Relaxed structures from a DFT study of these cases, among others:
- gaseous AlCl3
- the reaction AlCl2* + F* + SiCl4(g) → AlCl3* + SiFCl3(g) at the added Al atom (originally bonded to 5 F) on α-AlF3(01-12) with one added AlF3 unit
- the reaction Al* + 3 F* + 3 SiCl4(g) → AlCl3(g) + 3 SiFCl3(g) at the added Al atom (originally bonded to 5 F) on α-AlF3(01-12) with one added AlF3 unit
- the added Al atom (originally bonded to 5 F) carrying 2 Cl (the surface has 2 F fewer) on α-AlF3(01-12) with one added AlF3 unit
- the added Al atom (originally bonded to 5 F) carrying 3 Cl (the surface has 3 F fewer) on α-AlF3(01-12) with one added AlF3 unit
- the etch reaction AlF3(s) + 3 HCl(g) → AlCl3(g) + 3 HF(g) of bulk AlF3 (R-3c)
- the reaction AlCl2* + F* + HCl(g) → AlCl3* + HF(g) at the added Al atom (originally bonded to 5 F) on α-AlF3(01-12) with one added AlF3 unit
- the reaction AlCl3* → AlCl3(g) at the added Al atom (originally bonded to 5 F) on α-AlF3(01-12) with one added AlF3 unit

They can include metastable forms and reference structures, such as a clean host or a free molecule. Learned potentials proposed many of the starting structures, and made any amorphous part.

A slab (Al49Cl3F144), relaxed in r2SCAN+rVV10 with the first 56 atoms held:
196
Lattice="13.872 0 0 0.5614 13.8607 0 0 0 32.5" pbc="T T F"
F 6.68 0.451 6
F 13.616 0.451 6.001
F 3.353 3.916 6
F 10.285 3.914 6.001
F 6.958 7.379 6.001
F 13.898 7.383 6
F 3.633 10.847 6
F 10.57 10.849 6.001
F 1.965 0.369 7.363
F 8.901 0.369 7.363
F 3.991 1.794 7.396
F 10.927 1.794 7.397
F 5.574 3.834 7.363
F 12.509 3.834 7.362
F 0.663 5.26 7.395
F 7.6 5.259 7.396
F 2.246 7.3 7.363
F 9.181 7.299 7.362
F 4.272 8.725 7.396
F 11.207 8.725 7.395
F 5.854 10.765 7.363
F 12.791 10.765 7.363
F 0.944 12.19 7.396
F 7.88 12.19 7.396
Al 0.153 0.141 7.579
Al 7.089 0.141 7.579
Al 3.762 3.606 7.579
Al 10.697 3.606 7.58
Al 0.434 7.072 7.579
Al 7.37 7.071 7.579
Al 4.042 10.536 7.579
Al 10.978 10.537 7.579
Al 3.605 0.18 7.966
Al 10.541 0.18 7.967
Al 0.277 3.646 7.966
Al 7.214 3.645 7.967
Al 3.886 7.111 7.966
Al 10.822 7.111 7.965
Al 0.559 10.576 7.966
Al 7.494 10.576 7.966
F 6.93 1.913 8.076
F 13.866 1.913 8.076
F 2.002 3.298 8.083
F 8.938 3.297 8.086
F 3.603 5.378 8.076
F 10.539 5.378 8.075
F 5.611 6.763 8.085
F 12.546 6.763 8.082
F 7.211 8.843 8.075
F 14.147 8.843 8.077
F 2.283 10.227 8.084
F 9.219 10.228 8.083
F 3.883 12.308 8.076
F 10.819 12.308 8.077
F 5.891 13.693 8.084
F 12.827 13.693 8.084
F 11.072 3.344 9.425
F 4.137 3.351 9.421
F 0.806 6.803 9.423
F 7.746 6.804 9.426
F 4.405 10.286 9.441
F 11.345 10.273 9.42
F 8.04 13.731 9.417
F 1.078 13.758 9.461
F 3.274 0.589 9.605
F 10.245 0.607 9.619
F 6.893 4.068 9.615
F 13.838 4.056 9.619
F 3.576 7.5 9.621
F 10.508 7.536 9.615
F 7.204 11 9.616
F 14.13 11.014 9.607
F 5.463 0.602 10.822
F 12.399 0.608 10.943
F 0.667 2.017 10.941
F 7.603 2.013 10.883
F 2.124 4.082 10.889
F 9.056 4.065 10.871
F 4.277 5.467 10.931
F 11.206 5.486 10.885
F 5.737 7.512 10.89
F 12.669 7.537 10.888
F 0.951 8.944 10.863
F 7.908 8.939 10.888
F 2.416 10.988 10.948
F 9.353 11.007 10.908
F 4.569 12.404 10.949
F 11.492 12.417 10.887
Al 7.206 0.272 11.131
Al 3.871 3.736 11.142
Al 10.808 3.747 11.143
Al 0.551 7.209 11.141
Al 7.489 7.204 11.145
Al 11.098 10.676 11.139
Al 0.279 0.276 11.218
Al 4.177 10.647 11.189
Al 3.749 0.288 11.311
Al 7.345 3.741 11.347
Al 0.687 10.673 11.327
Al 10.679 0.287 11.361
Al 0.406 3.751 11.36
Al 4.021 7.196 11.37
Al 10.954 7.215 11.352
Al 7.639 10.67 11.357
F 3.47 2.047 11.559
F 10.415 2.051 11.616
F 5.592 3.405 11.607
F 12.521 3.432 11.617
F 7.1 5.502 11.619
F 14.019 5.518 11.609
F 2.262 6.873 11.62
F 9.204 6.88 11.618
F 3.765 8.939 11.595
F 10.698 8.978 11.617
F 5.908 10.306 11.58
F 12.805 10.336 11.567
F 7.373 12.438 11.612
F 14.312 12.425 11.621
F 2.577 13.802 11.629
F 9.481 13.817 11.607
F 6.886 0.733 12.875
F 3.566 4.11 12.914
F 10.476 4.217 12.878
F 7.176 7.669 12.884
F 14.126 7.688 12.883
F 3.968 10.972 12.925
F 10.863 11.142 12.895
F 4.251 0.21 13.014
F 13.89 0.68 12.973
F 11.035 0.021 13.082
F 0.796 3.512 13.073
F 7.732 3.462 13.068
F 4.398 6.936 13.099
F 11.337 6.939 13.074
F 0.93 10.354 13.055
F 8.023 10.414 13.082
F 2.169 0.797 14.306
F 9.03 0.659 14.425
F 11.179 2.168 14.434
F 5.697 4.077 14.371
F 12.625 4.15 14.385
F 0.935 5.627 14.398
F 7.862 5.605 14.404
F 9.323 7.57 14.437
F 11.492 9.083 14.38
F 1.189 12.482 14.352
F 8.149 12.55 14.437
Al 7.293 0.414 14.527
Al 10.89 3.9 14.528
Al 7.579 7.346 14.535
Al 0.653 7.353 14.533
F 2.394 7.584 14.463
F 4.624 9.042 14.502
F 6.029 11.094 14.453
Al 3.956 3.9 14.581
Al 11.183 10.812 14.56
Al 0.423 0.408 14.708
Al 4.298 10.782 14.694
F 12.941 11.028 14.713
F 3.929 12.542 14.679
Al 3.859 0.386 14.783
F 4.249 2.156 14.818
Al 0.859 10.768 14.845
Al 10.809 0.412 14.917
Al 0.507 3.89 14.9
Al 7.463 3.863 14.896
Al 11.094 7.339 14.908
F 2.578 10.365 14.865
Al 7.762 10.795 14.932
Al 4.17 7.339 14.957
F 5.631 0.079 15.111
F 12.582 0.083 15.089
F 0.188 2.127 15.096
F 7.139 2.056 15.128
F 2.315 3.598 15.123
F 9.26 3.57 15.107
F 10.763 5.545 15.148
F 5.97 6.992 15.133
F 12.893 7.024 15.091
F 7.443 8.995 15.135
F 9.564 10.462 15.098
F 11.022 12.466 15.123
F 3.857 5.534 15.164
F 0.493 8.999 15.175
F 1.03 0.036 16.371
F 3.444 0.223 16.52
F 10.497 0.81 16.502
F 0.206 4.338 16.475
F 7.124 4.274 16.471
F 3.859 7.705 16.548
F 10.832 7.801 16.483
F 7.549 11.212 16.526
Cl 4.299 11.154 17.019
Cl 0.969 11.27 17.054
Al 2.79 12.887 17.268
Cl 2.724 13.361 19.282

A slab (Al49Cl3F144), relaxed in r2SCAN+rVV10 with the first 56 atoms held:
196
Lattice="13.872 0 0 0.5614 13.8607 0 0 0 32.5" pbc="T T F"
F 6.68 0.451 6
F 13.616 0.451 6.001
F 3.353 3.916 6
F 10.285 3.914 6.001
F 6.958 7.379 6.001
F 13.898 7.383 6
F 3.633 10.847 6
F 10.57 10.849 6.001
F 1.965 0.369 7.363
F 8.901 0.369 7.363
F 3.991 1.794 7.396
F 10.927 1.794 7.397
F 5.574 3.834 7.363
F 12.509 3.834 7.362
F 0.663 5.26 7.395
F 7.6 5.259 7.396
F 2.246 7.3 7.363
F 9.181 7.299 7.362
F 4.272 8.725 7.396
F 11.207 8.725 7.395
F 5.854 10.765 7.363
F 12.791 10.765 7.363
F 0.944 12.19 7.396
F 7.88 12.19 7.396
Al 0.153 0.141 7.579
Al 7.089 0.141 7.579
Al 3.762 3.606 7.579
Al 10.697 3.606 7.58
Al 0.434 7.072 7.579
Al 7.37 7.071 7.579
Al 4.042 10.536 7.579
Al 10.978 10.537 7.579
Al 3.605 0.18 7.966
Al 10.541 0.18 7.967
Al 0.277 3.646 7.966
Al 7.214 3.645 7.967
Al 3.886 7.111 7.966
Al 10.822 7.111 7.965
Al 0.559 10.576 7.966
Al 7.494 10.576 7.966
F 6.93 1.913 8.076
F 13.866 1.913 8.076
F 2.002 3.298 8.083
F 8.938 3.297 8.086
F 3.603 5.378 8.076
F 10.539 5.378 8.075
F 5.611 6.763 8.085
F 12.546 6.763 8.082
F 7.211 8.843 8.075
F 14.147 8.843 8.077
F 2.283 10.227 8.084
F 9.219 10.228 8.083
F 3.883 12.308 8.076
F 10.819 12.308 8.077
F 5.891 13.693 8.084
F 12.827 13.693 8.084
F 11.073 3.341 9.426
F 4.141 3.355 9.42
F 0.807 6.792 9.419
F 7.743 6.811 9.431
F 4.395 10.291 9.449
F 11.335 10.27 9.419
F 8.047 13.728 9.41
F 1.077 13.756 9.467
F 3.27 0.6 9.6
F 10.256 0.606 9.621
F 13.843 4.045 9.623
F 6.898 4.073 9.615
F 3.581 7.509 9.623
F 10.507 7.531 9.616
F 7.205 10.996 9.618
F 14.125 11.02 9.602
F 5.469 0.61 10.807
F 0.942 8.934 10.843
F 0.673 2.006 10.95
F 7.612 2.019 10.87
F 2.127 4.079 10.891
F 9.064 4.066 10.879
F 4.285 5.48 10.928
F 11.208 5.479 10.887
F 5.737 7.525 10.903
F 12.668 7.525 10.886
F 7.906 8.944 10.91
F 9.34 11.003 10.925
F 4.566 12.409 10.938
F 11.489 12.41 10.885
F 12.407 0.604 10.959
F 2.409 10.991 10.964
Al 7.213 0.277 11.118
Al 3.878 3.747 11.138
Al 10.815 3.739 11.145
Al 0.551 7.197 11.134
Al 11.087 10.67 11.137
Al 0.286 0.267 11.232
Al 7.488 7.208 11.153
Al 4.17 10.659 11.204
Al 3.753 0.296 11.299
Al 7.351 3.745 11.347
Al 0.676 10.664 11.309
Al 10.686 0.279 11.364
Al 0.413 3.737 11.367
Al 4.022 7.21 11.376
Al 10.953 7.207 11.352
Al 7.625 10.676 11.368
F 10.42 2.043 11.622
F 3.478 2.056 11.562
F 5.598 3.41 11.609
F 12.528 3.422 11.619
F 7.099 5.505 11.62
F 14.027 5.503 11.611
F 2.265 6.873 11.616
F 9.203 6.876 11.618
F 3.753 8.952 11.606
F 10.695 8.97 11.615
F 5.897 10.308 11.578
F 12.793 10.33 11.552
F 7.368 12.446 11.607
F 14.309 12.415 11.623
F 2.584 13.8 11.629
F 9.489 13.812 11.6
F 6.92 0.744 12.853
F 3.574 4.157 12.898
F 10.502 4.204 12.884
F 7.182 7.663 12.898
F 14.127 7.657 12.873
F 10.842 11.13 12.893
F 4.256 0.198 12.986
F 0.047 0.658 12.999
F 0.902 10.309 13.021
F 3.998 10.993 12.954
F 0.798 3.474 13.085
F 7.741 3.473 13.069
F 11.329 6.934 13.075
F 4.392 6.982 13.115
F 7.947 10.436 13.112
F 11.619 13.855 13.083
F 2.191 0.804 14.349
F 1.179 12.43 14.324
F 9.066 0.652 14.41
F 11.204 2.142 14.423
F 5.724 4.129 14.385
F 12.65 4.108 14.434
F 0.949 5.586 14.392
F 7.873 5.61 14.436
F 11.482 9.068 14.395
Al 7.336 0.415 14.499
Al 10.911 3.875 14.532
Al 0.644 7.305 14.521
F 2.381 7.573 14.489
F 9.321 7.573 14.457
F 8.172 12.54 14.457
Al 3.982 3.927 14.556
Al 7.577 7.35 14.552
F 4.593 9.087 14.604
Al 11.158 10.797 14.555
F 5.973 11.117 14.634
Al 0.461 0.35 14.737
F 4.312 2.184 14.655
F 12.915 11.022 14.654
F 3.935 12.602 14.69
Al 3.908 0.428 14.757
F 2.527 10.335 14.806
Al 0.811 10.715 14.792
Al 4.227 10.831 14.758
Al 10.839 0.392 14.917
Al 0.541 3.841 14.92
Al 7.483 3.862 14.904
Al 11.093 7.318 14.913
F 5.679 0.074 15.014
Al 4.16 7.359 14.987
Al 7.741 10.802 14.979
F 12.609 0.049 15.111
F 7.164 2.053 15.111
F 9.279 3.548 15.102
F 2.358 3.568 15.116
F 10.766 5.523 15.14
F 5.961 7.006 15.141
F 12.887 6.971 15.079
F 0.44 8.956 15.12
F 9.546 10.444 15.095
F 11.019 12.451 15.133
F 0.233 2.071 15.16
F 3.853 5.548 15.162
F 7.433 8.998 15.155
F 1.653 13.672 16.373
F 10.524 0.807 16.496
F 7.158 4.242 16.489
F 0.276 4.316 16.493
F 10.849 7.768 16.495
F 3.842 7.687 16.585
F 7.588 11.208 16.583
F 3.864 11.279 16.585
Cl 3.721 0.416 17.009
Cl 0.879 11.073 17.021
Al 2.734 12.514 17.291
Cl 2.701 12.552 19.368
